Relaxed surfaces of TiMgCs2O4 (Pca21)

Miller indices refer to the conventional cell with roughly a = 11.9 Å, b = 5.9 Å, c = 16.8 Å. A slab's termination, or an adsorbate's site, needn't be the most stable one. Unless it was free, the lattice is the bulk crystal's, which may come from another functional.

A (012) slab (48 Cs, 24 Mg, 96 O and 24 Ti atoms), relaxed in r2SCAN+rVV10 with the first 72 atoms held:
192
Lattice="11.9271 0 0 0 20.6183 0 0 0 30.6884" pbc="T T F"
Cs 9.024 6.209 12.803
Cs 8.867 16.518 12.803
Cs 0.085 0.891 13.042
Cs 6.049 0.894 13.038
Cs 5.879 11.2 13.042
Cs 11.842 11.203 13.038
Cs 3.06 5.88 13.273
Cs 2.903 16.189 13.273
O 8.63 9.968 13.528
O 9.261 20.278 13.528
O 5.792 3.876 13.699
O 11.786 4.78 13.712
O 0.171 14.185 13.699
O 6.105 15.089 13.712
O 3.3 8.979 13.883
O 2.664 19.288 13.883
Cs 9.02 2.765 14.013
Cs 8.871 13.075 14.013
Cs 0.075 7.762 14.242
Cs 6.038 7.761 14.244
Cs 5.889 18.072 14.242
Cs 11.852 18.07 14.244
Cs 3.056 2.444 14.471
Cs 2.908 12.753 14.471
Ti 8.849 9.597 15.295
Ti 9.041 19.907 15.295
Ti 6.011 4.336 15.444
Ti 11.879 14.645 15.444
Ti 0.048 4.324 15.461
O 9.263 7.837 15.511
Ti 5.916 14.633 15.461
O 8.627 18.146 15.511
O 4.638 0 15.63
O 11.756 2.527 15.622
Ti 2.886 9.375 15.612
O 1.326 10.309 15.63
O 6.135 12.836 15.622
Ti 3.078 19.684 15.612
O 7.661 5.063 15.687
O 10.23 15.372 15.687
O 4.749 5.558 15.911
O 1.214 15.867 15.911
O 7.747 0.356 15.991
O 10.144 10.665 15.991
O 1.697 4.799 16.062
O 4.266 15.109 16.062
O 7.289 9.931 16.167
O 10.601 20.241 16.167
O 1.784 0.084 16.38
O 4.18 10.393 16.38
O 5.823 2.846 16.468
O 10.713 5.179 16.452
Mg 9.032 6.174 16.505
O 0.141 13.155 16.468
O 7.178 15.488 16.452
Mg 8.858 16.484 16.505
O 2.666 7.839 16.562
O 3.298 18.148 16.562
Mg 0.046 0.907 16.681
Mg 6.01 0.919 16.663
Mg 5.918 11.216 16.681
Mg 11.881 11.228 16.663
Mg 3.069 5.947 16.829
Mg 2.895 16.256 16.829
Cs 9.024 2.807 17.651
Cs 8.867 13.116 17.651
Cs 5.879 7.798 17.89
Cs 11.842 7.801 17.885
Cs 0.085 18.107 17.89
Cs 6.049 18.11 17.885
Cs 3.06 2.478 18.12
Cs 2.903 12.787 18.12
Cs 11.354 4.776 8.385
Cs 6.537 15.086 8.385
Cs 6.677 4.771 8.614
Cs 9.019 8.509 8.55
Cs 3.055 9.275 8.616
Cs 11.213 15.08 8.614
Cs 8.872 18.818 8.55
Cs 2.909 19.584 8.616
O 9.075 3.175 8.733
O 8.815 13.484 8.733
O 5.919 7.64 8.826
O 0.054 8.052 8.82
O 0.044 17.949 8.826
O 5.909 18.361 8.82
O 2.581 1.841 9.117
O 3.383 12.15 9.117
Cs 6.103 0.914 9.348
Cs 11.752 0.878 9.301
Cs 6.138 11.187 9.301
Cs 11.788 11.223 9.348
Cs 3.06 5.681 9.67
Cs 2.904 15.99 9.67
Ti 9.055 2.665 10.443
Ti 8.836 12.974 10.443
O 8.797 0.836 10.529
O 9.093 11.145 10.529
O 4.694 3.301 10.617
Ti 0.144 7.733 10.578
Ti 6.004 7.776 10.604
O 1.27 13.61 10.617
Ti 5.819 18.043 10.578
Ti 11.886 18.085 10.604
Ti 3.097 2.377 10.737
Ti 2.867 12.686 10.737
O 11.858 5.942 10.845
O 6.033 16.251 10.845
O 7.684 8.341 11.046
O 10.207 18.65 11.046
O 4.803 9.051 11.127
O 1.16 19.361 11.127
O 10.671 3.047 11.217
O 1.82 8.165 11.169
O 7.22 13.356 11.217
O 4.143 18.474 11.169
O 7.699 3.555 11.278
O 10.191 13.864 11.278
O 5.669 6.136 11.383
O 0.294 16.445 11.383
O 1.868 3.49 11.543
O 10.781 8.706 11.46
O 4.096 13.799 11.543
O 7.11 19.015 11.46
Mg 9.04 9.578 11.686
Mg 8.851 19.887 11.686
O 3.38 0.914 11.791
Mg 5.95 4.238 11.8
Mg 0.112 4.287 11.846
O 2.584 11.223 11.791
Mg 0.013 14.547 11.8
Mg 5.852 14.596 11.846
Mg 3.09 9.364 12.005
Mg 2.873 19.673 12.005
O 8.581 6.632 18.381
O 9.31 16.941 18.381
O 5.904 0.437 18.599
O 11.621 1.269 18.612
O 0.06 10.746 18.599
O 6.269 11.578 18.612
O 3.228 5.445 18.7
O 2.736 15.755 18.7
Cs 8.888 9.691 18.772
Cs 9.003 20 18.772
Cs 0.108 4.346 19.339
Cs 5.856 14.655 19.339
Cs 6.001 4.362 19.433
Cs 11.89 14.671 19.433
Cs 2.949 9.443 19.583
Cs 3.015 19.752 19.583
Ti 8.875 6.254 20.132
Ti 9.016 16.564 20.132
O 9.237 4.474 20.244
O 8.654 14.783 20.244
Ti 6.019 0.905 20.352
Ti 11.868 0.955 20.389
Ti 2.915 5.963 20.403
O 1.382 6.961 20.397
Ti 11.872 11.214 20.352
Ti 6.023 11.264 20.389
Ti 3.049 16.272 20.403
O 4.581 17.27 20.397
O 7.621 1.735 20.61
O 10.27 12.045 20.61
O 4.639 2.017 20.711
O 10.212 7.329 20.714
O 6.278 9.484 20.688
O 1.325 12.327 20.711
O 7.679 17.638 20.714
O 11.613 19.794 20.688
O 1.609 1.514 20.806
O 4.354 11.823 20.806
O 4.278 7.049 20.869
O 1.685 17.358 20.869
Mg 9.088 2.807 21.061
O 7.418 6.623 21.119
Mg 8.803 13.116 21.061
O 10.473 16.932 21.119
Mg 11.921 7.896 21.201
Mg 5.97 18.205 21.201
Mg 5.94 7.736 21.258
Mg 0.023 18.046 21.258
O 10.603 1.779 21.387
Mg 2.998 2.633 21.407
O 2.727 4.476 21.395
O 11.919 9.75 21.421
O 7.287 12.089 21.387
Mg 2.966 12.942 21.407
O 3.237 14.785 21.395
O 5.972 20.059 21.421
Cs 8.954 9.688 22.406
Cs 8.936 19.998 22.406

A (100) slab (16 Cs, 8 Mg, 32 O and 8 Ti atoms), relaxed in r2SCAN+rVV10 with the first 32 atoms held:
64
Lattice="5.9222 0 0 0 16.8768 0 0 0 30.7037" pbc="T T F"
Cs 2.96 9.473 12.445
Ti 0.011 11.587 12.418
Mg 2.972 13.683 12.416
O 1.683 3.78 12.511
O 4.748 4.527 12.541
Cs 0.003 15.787 12.455
O 5.592 1.88 13.584
O 2.633 6.591 13.696
O 0.229 10.852 14.067
O 3.198 14.53 14.154
O 1.967 0.244 15.034
O 4.815 8.077 15.036
Mg 0.198 1.034 15.265
Cs 3.248 3.132 15.273
Cs 0.28 5.256 15.278
Ti 3.155 7.366 15.256
Mg 0.198 9.472 15.439
Cs 3.248 11.571 15.43
Cs 0.28 13.695 15.426
Ti 3.155 15.804 15.448
O 1.967 8.683 15.67
O 4.815 16.516 15.668
O 0.229 2.414 16.637
O 3.198 6.092 16.55
O 2.633 15.03 17.008
O 5.592 10.318 17.119
Cs 0.003 7.348 18.249
O 1.683 12.218 18.193
O 4.748 12.966 18.162
Cs 2.96 1.034 18.259
Ti 0.011 3.149 18.286
Mg 2.972 5.245 18.288
O 2.604 14.386 8.533
O 3.941 0.258 8.993
Cs 2.579 2.642 9.181
Cs 5.756 13.394 9.222
Ti 2.813 15.739 9.567
Mg 5.584 0.733 9.685
O 1.239 16.681 9.922
O 5.645 2.392 10.658
O 3.436 15.166 11.202
O 0.26 10.2 11.314
Ti 5.897 3.127 12.302
Cs 0.005 7.498 12.291
O 1.126 13.05 12.284
Cs 2.931 0.933 12.377
O 4.192 12.159 12.435
Mg 2.993 5.066 12.698
Mg 2.993 13.504 18.006
O 4.192 3.72 18.269
Cs 2.931 9.371 18.327
O 1.126 4.611 18.42
Ti 5.897 11.566 18.401
Cs 0.005 15.936 18.413
O 0.26 1.762 19.389
O 3.436 6.727 19.501
O 5.645 10.83 20.045
O 1.239 8.242 20.782
Mg 5.584 9.171 21.018
Ti 2.813 7.301 21.137
Cs 5.756 4.956 21.481
Cs 2.579 11.08 21.523
O 3.941 8.697 21.711
O 2.604 5.948 22.17

A (012) slab (48 Cs, 24 Mg, 96 O and 24 Ti atoms), relaxed in r2SCAN+rVV10 with the first 74 atoms held:
192
Lattice="11.9271 0 0 0 20.6183 0 0 0 30.9177" pbc="T T F"
Cs 8.867 2.704 12.799
Cs 9.024 13.013 12.799
Cs 0.085 7.695 13.038
Cs 6.049 7.698 13.033
Cs 5.879 18.004 13.038
Cs 11.842 18.007 13.033
Cs 2.903 2.375 13.268
Cs 3.06 12.684 13.268
O 9.261 6.463 13.523
O 8.63 16.773 13.523
O 0.171 0.371 13.694
O 6.105 1.275 13.707
O 5.792 10.68 13.694
O 11.786 11.584 13.707
O 2.664 5.474 13.878
O 3.3 15.783 13.878
Cs 9.02 9.57 14.008
Cs 8.871 19.879 14.008
Cs 5.889 4.257 14.237
Cs 11.852 4.256 14.24
Cs 0.075 14.566 14.237
Cs 6.038 14.565 14.24
Cs 3.056 9.248 14.466
Cs 2.908 19.557 14.466
Ti 9.041 6.092 15.29
Ti 8.849 16.402 15.29
Ti 11.879 0.831 15.439
Ti 6.011 11.14 15.439
Ti 5.916 0.819 15.456
O 8.627 4.332 15.506
Ti 0.048 11.128 15.456
O 9.263 14.641 15.506
Ti 3.078 5.87 15.607
O 4.638 6.804 15.625
O 11.756 9.331 15.617
Ti 2.886 16.179 15.607
O 1.326 17.113 15.625
O 6.135 19.64 15.617
O 10.23 1.558 15.682
O 7.661 11.867 15.682
O 1.214 2.053 15.906
O 4.749 12.362 15.906
O 7.747 7.16 15.987
O 10.144 17.469 15.987
O 4.266 1.294 16.057
O 1.697 11.604 16.057
O 10.601 6.426 16.163
O 7.289 16.736 16.163
O 7.178 1.673 16.447
O 1.784 6.888 16.375
O 10.713 11.983 16.447
O 4.18 17.197 16.375
Mg 8.858 2.669 16.5
O 5.823 9.65 16.463
Mg 9.032 12.979 16.5
O 0.141 19.959 16.463
O 3.298 4.334 16.557
O 2.666 14.643 16.557
Mg 0.046 7.711 16.676
Mg 6.01 7.723 16.658
Mg 5.918 18.02 16.676
Mg 11.881 18.032 16.658
Mg 2.895 2.442 16.824
Mg 3.069 12.751 16.824
Cs 9.024 9.611 17.646
Cs 8.867 19.92 17.646
Cs 0.085 4.293 17.885
Cs 6.049 4.296 17.88
Cs 5.879 14.602 17.885
Cs 11.842 14.605 17.88
Cs 3.06 9.282 18.116
Cs 2.903 19.591 18.116
O 9.261 3.061 18.37
O 8.63 13.371 18.37
Cs 5.808 0.413 8.55
Cs 0.156 10.722 8.55
Cs 2.882 5.917 8.731
Cs 3.081 16.226 8.731
O 9.363 9.859 8.851
O 8.528 20.168 8.851
Cs 9.273 2.519 9.022
O 0.256 4.033 8.982
O 5.657 4.892 9.022
Cs 8.617 12.828 9.022
O 5.708 14.342 8.982
O 0.307 15.201 9.022
Cs 11.147 7.109 9.098
Cs 6.287 7.836 9.112
Cs 6.744 17.419 9.098
Cs 11.603 18.145 9.112
O 2.401 8.83 9.225
O 3.563 19.139 9.225
Cs 2.492 2.136 9.483
Cs 3.472 12.446 9.483
Ti 5.765 4.208 10.642
Ti 9.131 9.511 10.57
Ti 0.199 14.517 10.642
Ti 8.76 19.82 10.57
O 6.129 2.386 10.687
Ti 11.883 4.245 10.711
O 4.716 10.032 10.745
O 11.762 12.695 10.687
Ti 6.008 14.554 10.711
O 1.247 20.341 10.745
O 8.666 7.742 10.801
Ti 3.067 9.207 10.833
O 9.225 18.051 10.801
Ti 2.896 19.516 10.833
O 10.151 4.803 11
O 7.74 15.112 11
O 10.008 0.316 11.344
O 1.084 5.559 11.283
O 7.882 10.625 11.344
O 4.88 15.868 11.283
O 4.116 4.462 11.419
O 10.742 9.767 11.402
O 1.847 14.771 11.419
O 7.149 20.077 11.402
O 0.269 2.681 11.635
Mg 8.757 5.997 11.647
O 5.694 12.99 11.635
Mg 9.133 16.306 11.647
O 4.038 0.039 11.732
Mg 11.862 0.76 11.746
O 7.028 5.089 11.697
O 1.925 10.348 11.732
Mg 6.029 11.069 11.746
O 10.863 15.399 11.697
Mg 5.827 0.821 11.82
O 3.322 7.688 11.834
Mg 0.137 11.13 11.82
O 2.641 17.997 11.834
Mg 2.866 5.816 12.001
Mg 3.097 16.125 12.001
O 5.89 7.225 18.623
O 0.074 17.534 18.623
Cs 9.033 6.183 18.67
O 11.684 8.078 18.696
Cs 8.857 16.492 18.67
O 6.207 18.387 18.696
Cs 5.819 0.847 18.842
O 2.859 1.996 18.796
Cs 0.144 11.156 18.842
O 3.104 12.305 18.796
Cs 11.882 0.905 19.124
Cs 6.009 11.214 19.124
Cs 3.041 5.932 19.401
Cs 2.923 16.241 19.401
Ti 9.033 2.804 20.146
Ti 8.858 13.113 20.146
Ti 6.077 7.779 20.323
Ti 11.813 18.089 20.323
O 8.447 1.097 20.462
Ti 3.132 2.478 20.51
Ti 0.014 7.821 20.469
O 7.747 8.518 20.501
O 9.444 11.406 20.462
Ti 2.832 12.787 20.51
Ti 5.95 18.13 20.469
O 10.144 18.827 20.501
O 4.775 3.289 20.639
O 1.189 13.598 20.639
O 4.778 8.995 20.655
O 1.186 19.305 20.655
O 7.831 4.004 20.818
O 10.059 14.313 20.818
O 11.647 6.063 20.855
O 1.683 8.389 20.888
O 6.244 16.372 20.855
O 4.28 18.698 20.888
O 10.609 3.095 20.967
O 1.843 3.652 20.963
Mg 9.161 9.633 20.954
O 7.282 13.405 20.967
O 4.12 13.961 20.963
Mg 8.729 19.942 20.954
Mg 6.067 4.541 21.132
Mg 11.823 14.85 21.132
Mg 0.112 4.263 21.227
Mg 5.851 14.572 21.227
Mg 3.128 9.497 21.364
Mg 2.835 19.806 21.364
O 5.955 6.367 21.458
O 10.739 8.772 21.487
O 0.009 16.676 21.458
O 7.152 19.081 21.487
O 3.269 1.001 21.579
O 2.694 11.31 21.579
Cs 8.996 6.293 22.378
Cs 8.895 16.602 22.378
Cs 5.978 1.019 22.511
Cs 11.912 11.328 22.511

A (101) slab (32 Cs, 16 Mg, 64 O and 16 Ti atoms), relaxed in r2SCAN+rVV10 with the first 68 atoms held:
128
Lattice="5.9222 0 0 0 20.666 0 0 0 35.8676" pbc="T T F"
Cs 0.003 2.51 12.928
Cs 3.248 18.016 12.932
Cs 2.674 7.773 13.06
Cs 0.003 12.941 13.067
Mg 0.198 16.298 14.136
Mg 2.972 0.815 14.174
Mg 2.972 11.201 14.249
Mg 5.724 6.065 14.278
O 1.967 15.519 14.403
O 3.29 2.706 14.517
O 1.174 10.49 14.486
O 0.229 18.216 14.46
O 1.174 0.354 14.766
O 1.108 4.693 14.754
O 3.955 5.553 14.922
O 4.239 9.897 14.942
O 0.331 7.726 15.162
O 3.198 12.895 15.179
O 4.239 20.392 15.172
Ti 2.767 4.239 15.344
O 4.815 15.391 15.27
Ti 0.011 19.768 15.382
Ti 0.011 9.49 15.46
Ti 3.155 14.683 15.501
Cs 5.642 2.529 16.58
Cs 2.96 18.026 16.581
Cs 2.96 7.779 16.703
Cs 0.28 12.947 16.701
O 2.724 3.945 17.137
O 0.331 19.46 17.145
O 0.229 9.842 17.231
O 2.633 14.951 17.222
Cs 2.674 0.792 17.802
Cs 5.919 5.952 17.799
Cs 3.248 11.215 17.93
Cs 5.919 16.383 17.937
Mg 2.95 4.257 19.044
Mg 5.724 19.739 19.006
Mg 0.198 9.507 19.148
Mg 2.95 14.643 19.119
O 5.693 0.992 19.33
O 3.955 18.961 19.273
O 2.633 6.148 19.388
O 4.748 13.931 19.356
O 4.748 3.796 19.636
O 4.815 8.135 19.624
O 1.967 8.995 19.792
O 1.683 13.338 19.812
O 1.683 3.168 20.042
O 5.592 11.167 20.032
O 2.724 16.337 20.05
O 1.108 18.832 20.14
Ti 3.155 7.681 20.215
Ti 5.912 2.544 20.253
Ti 5.912 12.932 20.33
Ti 2.767 18.124 20.371
Cs 0.28 5.97 21.45
Cs 2.962 0.801 21.451
Cs 2.962 11.221 21.573
Cs 5.642 16.389 21.571
O 5.592 2.236 22.016
O 3.198 7.387 22.007
O 5.693 13.284 22.102
O 3.29 18.392 22.092
Cs 3.248 4.233 22.672
Cs 0.003 9.394 22.669
Cs 2.674 14.657 22.8
Cs 0.003 19.825 22.808
Cs 3.246 4.476 8.212
Mg 5.711 12.861 9.543
O 4.679 6.973 9.581
O 4.12 11.87 9.594
Mg 2.892 18.18 9.565
Mg 0.291 2.514 9.669
Mg 2.97 7.743 9.696
O 5.725 14.719 9.718
O 2.604 20.035 9.673
O 2.142 2.336 9.853
O 4.911 1.244 9.994
O 5.567 4.259 9.979
O 1.692 6.383 9.95
O 4.561 17.517 10.047
O 1.542 17.136 10.34
Ti 3.179 0.897 10.405
O 1.217 11.983 10.403
Ti 5.909 5.987 10.462
O 2.666 9.378 10.5
Ti 5.839 16.331 10.529
Ti 2.834 11.204 10.652
Cs 2.884 14.626 11.288
Cs 5.703 9.539 11.509
Cs 0.234 19.689 11.5
Cs 2.999 4.337 11.91
O 3.078 0.739 12.206
O 5.725 6.167 12.265
O 5.574 16.026 12.289
O 3.33 11.508 12.358
Mg 0.218 2.489 23.875
Mg 2.994 7.651 23.897
Mg 5.751 12.988 24.026
Mg 2.949 18.075 23.987
O 1.981 1.691 24.154
O 1.104 17.482 24.243
O 0.311 4.391 24.278
O 3.352 9.503 24.324
O 1.15 11.574 24.343
O 1.199 7.231 24.556
O 4.016 12.381 24.678
O 4.168 16.732 24.741
O 4.203 6.493 24.896
O 0.434 14.637 24.884
O 4.848 1.58 25.041
Ti 2.769 11.08 25.023
O 3.193 19.725 25.048
Ti 0.02 5.972 25.171
Ti 5.916 16.385 25.218
Ti 3.162 0.888 25.303
Cs 2.926 4.281 26.229
Cs 0.333 19.777 26.359
Cs 5.615 10.318 26.561
Cs 2.646 14.059 26.645
O 2.585 10.866 26.789
O 0.344 5.652 26.904
O 0.202 16.84 26.936
O 2.645 1.268 26.971
Cs 2.604 7.881 27.123
Cs 3.233 17.705 27.334
Cs 0.022 2.649 27.485

A (010) slab (32 Cs, 16 Mg, 64 O and 16 Ti atoms), relaxed in r2SCAN+rVV10 with the first 56 atoms held:
128
Lattice="11.9271 0 0 0 16.8768 0 0 0 28.8" pbc="T T F"
O 4.638 1.847 12.506
Cs 9.024 5.306 12.548
O 1.326 10.286 12.506
Cs 8.867 13.745 12.548
Ti 9.041 1.073 12.641
O 7.747 2.347 12.597
Ti 8.849 9.511 12.641
O 10.144 10.785 12.597
Mg 0.046 3.194 12.845
Mg 6.01 3.194 12.824
Cs 0.075 7.404 12.833
Cs 6.038 7.404 12.836
Mg 5.918 11.632 12.845
Mg 11.881 11.632 12.824
Cs 5.889 15.843 12.833
Cs 11.852 15.843 12.836
Ti 3.078 1.073 13.028
Ti 2.886 9.511 13.028
O 1.784 2.347 13.071
Cs 3.06 5.306 13.121
O 4.18 10.785 13.071
Cs 2.903 13.745 13.121
O 10.601 1.847 13.163
O 7.289 10.286 13.163
O 9.263 8.194 13.829
O 8.627 16.632 13.829
O 11.786 4.659 14.112
O 6.105 13.097 14.112
O 5.792 3.911 14.621
O 0.171 12.349 14.621
O 3.298 0.361 14.688
O 2.666 8.8 14.688
Cs 9.02 3.182 15.516
O 4.749 6.559 15.465
Cs 8.871 11.621 15.516
O 1.214 14.997 15.465
O 7.661 6.024 15.566
Mg 9.032 7.404 15.598
O 10.23 14.463 15.566
Mg 8.858 15.843 15.598
Cs 0.085 1.09 15.798
Cs 6.049 1.09 15.793
Ti 0.048 5.29 15.806
Ti 6.011 5.29 15.785
Cs 5.879 9.529 15.798
Cs 11.842 9.529 15.793
Ti 5.916 13.728 15.806
Ti 11.879 13.728 15.785
O 1.697 6.024 16.025
Mg 3.069 7.404 15.993
O 4.266 14.463 16.025
Mg 2.895 15.843 15.993
Cs 3.056 3.182 16.075
O 10.713 6.559 16.126
Cs 2.908 11.621 16.075
O 7.178 14.997 16.126
Cs 3.114 4.5 7.862
Cs 2.85 12.938 7.862
O 0.188 4.192 8.445
O 5.775 12.631 8.445
Cs 9.088 3.589 8.847
O 5.938 3.872 8.805
Cs 8.803 12.027 8.847
O 0.026 12.311 8.805
O 4.827 6.58 9.434
O 1.136 15.018 9.434
O 7.769 5.938 9.819
O 10.122 14.377 9.819
Ti 0.115 5.224 9.872
Ti 6.056 5.266 9.886
O 10.83 6.644 9.852
Ti 5.848 13.663 9.872
Ti 11.835 13.705 9.886
O 7.061 15.082 9.852
Cs 5.937 1.294 9.953
Cs 0.213 1.443 9.953
Mg 9.068 7.269 9.967
Cs 0.027 9.732 9.953
Cs 5.75 9.881 9.953
Mg 8.823 15.708 9.967
O 1.788 5.918 10.21
O 4.175 14.356 10.21
Mg 3.273 7.021 10.357
Mg 2.691 15.46 10.357
O 9.235 0.411 10.921
O 8.656 8.85 10.921
O 11.524 4.083 11.19
O 6.367 12.522 11.19
O 5.794 4.725 11.615
O 0.169 13.164 11.615
O 3.331 8.22 11.795
O 2.633 16.658 11.795
O 9.174 0.481 16.771
O 8.717 8.919 16.771
O 11.804 3.979 17.089
O 6.086 12.417 17.089
O 5.834 4.713 17.535
O 0.129 13.151 17.535
O 3.455 8.426 17.593
O 2.508 16.864 17.593
Mg 6.142 3.066 18.393
Cs 9.15 5.457 18.444
Mg 11.748 11.505 18.393
Cs 8.74 13.895 18.444
Ti 9.108 1.02 18.512
O 4.798 1.766 18.493
Ti 8.782 9.458 18.512
O 1.165 10.204 18.493
Mg 0.222 2.828 18.557
Mg 5.742 11.266 18.557
O 7.866 2.396 18.676
O 10.025 10.834 18.676
Ti 3.136 1.069 18.924
O 10.803 1.604 18.904
Cs 2.581 5.724 18.938
Ti 2.827 9.507 18.924
O 7.088 10.042 18.904
Cs 3.382 14.163 18.938
O 1.986 2.527 19.084
O 3.978 10.965 19.084
Cs 5.846 7.604 19.536
Cs 0.118 16.043 19.536
O 9.128 8.072 19.554
O 8.762 16.51 19.554
O 2.651 8.41 20.288
O 3.312 16.848 20.288
Cs 6.219 0.316 20.724
Cs 11.672 8.755 20.724
